Relaxed structures: P3221 SiO2(01-11) on F-43m Li2AgSb(110)

2 cells of SiO2(01-11) on 2 of Li2AgSb(110), with [2-1-10] along [1-10]; the film is strained by −3.8% and −4.5% in the plane and +1.5% along its normal. The learned potential PET-MAD placed the film on the substrate, for up to three pairs of terminations. DFT then relaxed up to 6 Å on each side of the interface, with the rest of the substrate held and the rest of the film rigid, and the same atoms of each slab alone.

The interface (20 Ag, 40 Li, 72 O, 20 Sb and 36 Si atoms), relaxed in r2SCAN+rVV10:
188
Lattice="4.6549 0 0 0 13.166 0 0 0 56" pbc="T T F"
Sb 0.001 4.939 7.001
Sb 0.001 11.522 7.001
Li 2.329 3.525 7.098
Li 2.329 10.108 7.098
Li 0.003 1.508 7.333
Li 0.003 8.091 7.333
Ag 2.329 6.361 7.431
Ag 2.329 12.944 7.431
Sb 2.326 1.697 9.42
Ag 4.654 3.368 9.428
Sb 2.326 8.28 9.42
Ag 4.654 9.951 9.428
Li 0.003 6.456 9.451
Li 0.003 13.039 9.451
Li 2.328 4.828 9.589
Li 2.328 11.411 9.589
Ag 2.327 0 11.789
Li 0 1.646 11.789
Li 2.327 3.292 11.789
Sb 0 4.937 11.789
Ag 2.327 6.583 11.789
Li 0 8.229 11.789
Li 2.327 9.875 11.789
Sb 0 11.52 11.789
Li 0 0 14.116
Sb 2.327 1.646 14.116
Ag 0 3.292 14.116
Li 2.327 4.937 14.116
Li 0 6.583 14.116
Sb 2.327 8.229 14.116
Ag 0 9.875 14.116
Li 2.327 11.52 14.116
Ag 2.327 0 16.443
Li 0 1.646 16.443
Li 2.327 3.292 16.443
Sb 0 4.937 16.443
Ag 2.327 6.583 16.443
Li 0 8.229 16.443
Li 2.327 9.875 16.443
Sb 0 11.52 16.443
Li 0 0 18.771
Sb 2.327 1.646 18.771
Ag 0 3.292 18.771
Li 2.327 4.937 18.771
Li 0 6.583 18.771
Sb 2.327 8.229 18.771
Ag 0 9.875 18.771
Li 2.327 11.52 18.771
Ag 2.327 0 21.098
Li 0 1.646 21.098
Li 2.327 3.292 21.098
Sb 0 4.937 21.098
Ag 2.327 6.583 21.098
Li 0 8.229 21.098
Li 2.327 9.875 21.098
Sb 0 11.52 21.098
Li 0 0 23.426
Sb 2.327 1.646 23.426
Ag 0 3.292 23.426
Li 2.327 4.937 23.426
Li 0 6.583 23.426
Sb 2.327 8.229 23.426
Ag 0 9.875 23.426
Li 2.327 11.52 23.426
Li 0.074 1.482 25.605
Li 4.534 8.037 25.589
Sb 4.498 4.972 25.695
Ag 2.183 6.497 25.663
Sb 0.09 11.564 25.743
Ag 2.409 13.091 25.726
Li 2.461 10.008 25.817
Li 2.127 3.478 25.914
Ag 0.428 9.592 27.637
Ag 4.234 3.088 27.68
Sb 2.781 8.167 28.023
Sb 1.864 1.637 28.072
Li 0.645 6.319 28.115
Li 4.176 13.033 28.285
Li 2.608 10.833 28.855
Li 2.38 4.246 29.529
O 1.199 5.591 29.669
O 3.588 12.138 29.713
Si 1.2 1.441 30.542
Si 3.232 8.066 30.534
O 1.691 10.786 30.734
O 3.951 4.224 30.771
O 4.315 1.634 31.048
Si 0.298 5.528 30.957
O 4.158 9.344 30.987
Si 2.726 12.051 31.033
O 3.907 6.742 31.126
O 1.95 2.771 31.159
O 1.741 0.147 31.319
O 1.819 8.217 31.309
Si 3.505 2.917 31.604
Si 0.992 9.583 31.565
O 1.096 5.343 32.355
O 3.505 11.811 32.434
O 1.073 9.911 33.142
O 3.621 3.14 33.186
Si 1.015 5.536 33.951
Si 3.336 12.091 34.014
O 1.629 1.737 34.126
O 3.95 8.324 34.133
O 4.143 0.267 34.439
Si 2.603 2.98 34.438
O 1.828 6.853 34.424
O 4.158 5.724 34.477
Si 0.218 9.6 34.474
O 1.81 12.312 34.473
O 1.653 4.252 34.668
O 3.903 10.833 34.833
Si 1.013 0.48 34.91
Si 3.348 7.058 34.91
O 3.479 2.766 35.767
O 1.152 9.349 35.767
O 1.151 0.725 36.504
O 3.479 7.308 36.504
Si 3.363 3.012 37.36
Si 1.035 9.595 37.36
O 1.62 5.826 37.507
O 3.948 12.409 37.507
Si 0.253 0.493 37.821
O 4.179 4.341 37.774
Si 2.58 7.077 37.821
O 1.852 10.924 37.774
O 1.853 3.231 37.865
O 4.181 9.814 37.865
O 3.954 1.747 38.139
O 1.627 8.33 38.139
Si 1.033 4.557 38.281
Si 3.361 11.14 38.281
O 1.152 0.259 39.137
O 3.479 6.842 39.137
O 1.151 4.801 39.875
O 3.479 11.384 39.875
Si 1.035 0.506 40.731
Si 3.363 7.089 40.731
O 3.948 3.32 40.878
O 1.62 9.902 40.878
O 1.852 1.834 41.145
O 4.179 8.417 41.145
O 4.181 0.724 41.236
Si 0.253 4.57 41.192
O 1.853 7.307 41.236
Si 2.58 11.153 41.192
O 3.954 5.824 41.51
O 1.627 12.406 41.51
Si 3.361 2.05 41.652
Si 1.033 8.633 41.652
O 1.152 4.335 42.508
O 3.479 10.918 42.508
O 3.479 2.294 43.245
O 1.151 8.877 43.245
O 1.558 0.824 44.08
Si 1.013 4.585 44.095
O 3.886 7.407 44.08
Si 3.34 11.168 44.095
Si 2.528 2.028 44.517
O 1.827 5.908 44.502
Si 0.201 8.611 44.517
O 4.154 12.491 44.502
O 4.153 4.814 44.586
O 1.826 11.397 44.586
O 1.606 3.312 44.912
O 3.933 9.895 44.912
Si 3.344 6.175 44.962
Si 1.016 12.758 44.962
O 3.364 1.67 45.845
O 1.037 8.253 45.845
O 3.525 6.582 46.498
O 1.198 13.165 46.498
Si 3.464 1.988 47.42
O 4.294 3.401 47.433
O 1.715 5.114 47.429
Si 1.137 8.571 47.42
O 1.967 9.984 47.433
O 4.043 11.697 47.429
Si 1.12 3.738 47.756
Si 3.447 10.321 47.756
Si 2.888 6.206 47.98
Si 0.56 12.789 47.98
O 2.028 2.473 48.06
O 4.356 9.056 48.06
O 4.208 0.904 48.293
O 1.881 7.487 48.293
O 3.865 5.659 49.03
O 1.537 12.242 49.03

The strained slab of P3221 SiO2(01-11) alone (72 O and 36 Si atoms), relaxed in r2SCAN+rVV10:
108
Lattice="4.6549 0 0 0 13.166 0 0 0 33.6" pbc="T T F"
O 2.219 0.008 7.492
O 1.834 6.42 7.646
O 4.479 4.291 8.054
O 3.998 8.846 8.124
O 1.266 10.751 8.119
O 4.583 1.74 8.155
Si 1.419 1.185 8.362
O 2.259 2.578 8.406
Si 2.929 7.539 8.405
Si 0.647 5.634 8.528
Si 1.998 12.072 8.73
Si 3.783 2.996 8.792
Si 0.658 9.465 8.924
O 4.05 6.563 8.998
O 1.776 8.319 9.181
O 1.154 0.058 9.554
O 3.195 11.69 9.778
O 1.393 5.216 9.885
O 3.677 3.148 10.436
O 0.651 10.055 10.437
Si 1.073 5.447 11.447
Si 3.264 12.034 11.398
O 1.666 1.712 11.475
O 3.944 8.261 11.503
Si 2.676 2.942 11.733
O 4.125 0.203 11.752
O 4.182 5.654 11.85
O 1.827 6.799 11.892
Si 0.115 9.594 11.881
O 1.78 12.252 11.962
O 1.696 4.164 12.143
Si 0.994 0.46 12.246
Si 3.37 6.989 12.282
O 3.785 10.794 12.291
O 3.481 2.754 13.109
O 1.154 9.337 13.109
O 1.153 0.713 13.846
O 3.481 7.296 13.846
Si 3.364 3 14.702
Si 1.037 9.583 14.702
O 1.622 5.814 14.849
O 3.95 12.397 14.849
O 4.181 4.329 15.116
O 1.854 10.912 15.116
Si 0.254 0.481 15.163
O 1.855 3.218 15.207
Si 2.582 7.064 15.163
O 4.183 9.801 15.207
O 3.956 1.735 15.481
O 1.629 8.318 15.481
Si 1.035 4.544 15.623
Si 3.363 11.127 15.623
O 1.154 0.247 16.479
O 3.481 6.83 16.479
O 1.153 4.789 17.217
O 3.481 11.372 17.217
Si 1.037 0.493 18.073
Si 3.364 7.076 18.073
O 3.95 3.307 18.22
O 1.622 9.89 18.22
O 1.854 1.822 18.487
Si 0.254 4.558 18.534
O 4.181 8.405 18.487
Si 2.582 11.141 18.534
O 4.183 0.712 18.578
O 1.855 7.295 18.578
O 3.956 5.811 18.852
O 1.629 12.394 18.852
Si 3.363 2.038 18.994
Si 1.035 8.621 18.994
O 1.154 4.323 19.85
O 3.481 10.906 19.85
O 3.481 2.282 20.587
O 1.153 8.865 20.587
O 1.56 0.812 21.422
Si 1.014 4.573 21.437
O 3.888 7.395 21.422
Si 3.342 11.156 21.437
O 1.829 5.896 21.844
O 4.156 12.479 21.844
Si 2.53 2.015 21.859
O 4.155 4.802 21.928
Si 0.202 8.599 21.859
O 1.827 11.385 21.928
O 1.607 3.299 22.254
Si 3.345 6.163 22.305
O 3.935 9.882 22.254
Si 1.018 12.746 22.305
O 3.366 1.658 23.187
O 1.038 8.241 23.187
O 3.527 6.569 23.84
O 1.199 13.152 23.84
Si 3.466 1.976 24.762
O 4.296 3.389 24.775
O 1.717 5.102 24.771
Si 1.138 8.559 24.762
O 1.969 9.972 24.775
O 4.044 11.685 24.771
Si 1.122 3.726 25.098
Si 3.449 10.309 25.098
Si 2.89 6.194 25.322
Si 0.562 12.777 25.322
O 2.03 2.461 25.402
O 4.357 9.044 25.402
O 4.21 0.892 25.635
O 1.883 7.475 25.635
O 3.866 5.647 26.372
O 1.539 12.23 26.372
